Relaxed point defects in BiInO4 (P2/c)

Each is one defect in a periodic cell, named by the atoms that it adds and removes. Nearby atoms may have rearranged, and its site needn't be the most stable one. Unless it was free, the lattice is the bulk crystal's, which may come from another functional.

One Bi vacancy (Bi15In16O64, net moment 0.8 μB), relaxed in r2SCAN:
95
Lattice="9.8925 -5.8763 -0.0993 -9.8925 -5.8763 0.0993 0.2038 5.8763 -10.7877" pbc="T T T"
O 8.793 -0.632 -10.637
O 4.023 -0.466 -10.522
O -0.619 -3.849 -10.4
O -0.906 -0.652 -10.369
O 3.854 2.404 -10.371
O 3.654 -3.566 -10.261
O -5.878 -0.558 -10.333
O -1.143 2.291 -10.347
O 0.494 -4.397 -10.091
In 7.627 -1.891 -9.488
In 2.747 -1.733 -9.504
Bi 5.138 1.079 -9.478
Bi 0.15 1.019 -9.417
Bi -4.801 1.059 -9.367
In -7.285 -1.878 -9.312
In -2.323 -1.819 -9.31
O -3.335 -3.577 -8.554
O 6.117 -0.634 -8.569
O 1.501 2.276 -8.557
O 1.258 -0.65 -8.477
O -3.499 2.352 -8.485
O 1.444 -6.404 -8.369
O -3.7 -0.547 -8.388
O 3.913 0.559 -7.775
O -1.182 -5.518 -7.68
O 3.961 -5.27 -7.718
O -1.071 -2.408 -7.692
O 3.659 -2.366 -7.694
O -1.021 0.513 -7.704
O -1.12 3.428 -7.678
O -6.045 -2.389 -7.599
Bi 0.136 -6.852 -6.874
Bi 5.031 -1.035 -6.784
In -2.272 -4.045 -6.738
Bi -4.835 -1.043 -6.657
Bi 0.119 -1.047 -6.713
In -2.338 1.935 -6.718
In 2.576 1.946 -6.746
In 2.68 -4.003 -6.632
O 1.448 -2.364 -5.868
O -3.463 -2.337 -5.866
O 6.37 -2.312 -5.905
O 1.221 -5.232 -5.787
O -8.491 -2.309 -5.762
O 1.225 0.564 -5.759
O -3.769 -5.292 -5.736
O -3.716 0.589 -5.728
O -0.957 -6.501 -4.958
O 3.895 -6.423 -5.044
O -1.219 -3.562 -4.951
O 8.636 -3.586 -5.006
O -1.016 -0.622 -4.983
O 3.866 -0.592 -5.037
O -6.181 -3.535 -4.879
O 3.766 -3.488 -4.926
In 2.51 -7.791 -4.093
Bi 5.051 -4.83 -4.081
In -2.412 -1.971 -4.054
In -2.361 -7.78 -4.017
Bi -4.902 -4.867 -3.984
Bi 0.075 -4.864 -4.046
In 2.505 -1.908 -4.011
Bi 0.067 1.013 -4.009
O 6.321 -3.499 -3.197
O -3.603 -3.557 -3.108
O 1.382 -3.554 -3.131
O -3.735 -0.578 -3.057
O -3.765 -6.468 -3.01
O 1.225 -6.428 -3.05
O -8.519 -3.541 -3.032
O 1.152 -0.574 -2.969
O 3.674 -8.155 -2.304
O -1.093 -5.313 -2.293
O 3.906 -5.253 -2.344
O -1.303 -2.42 -2.302
O 3.696 -2.325 -2.264
O -1.141 0.553 -2.339
O -1.246 -8.239 -2.195
O -6.023 -5.28 -2.209
In 7.438 -3.982 -1.47
Bi 5.016 -6.877 -1.42
Bi -4.89 -6.923 -1.256
Bi 0.04 -6.875 -1.349
In -2.486 -3.96 -1.329
In -7.351 -3.867 -1.28
In 2.501 -3.928 -1.339
Bi -0.125 -1.094 -1.287
O 1.355 -2.255 -0.453
O 0.945 -10.945 -0.386
O 1.383 -8.121 -0.426
O 1.123 -5.267 -0.361
O 6.099 -5.25 -0.434
O -3.718 -2.382 -0.364
O -3.498 -8.221 -0.349
O -3.806 -5.31 -0.294
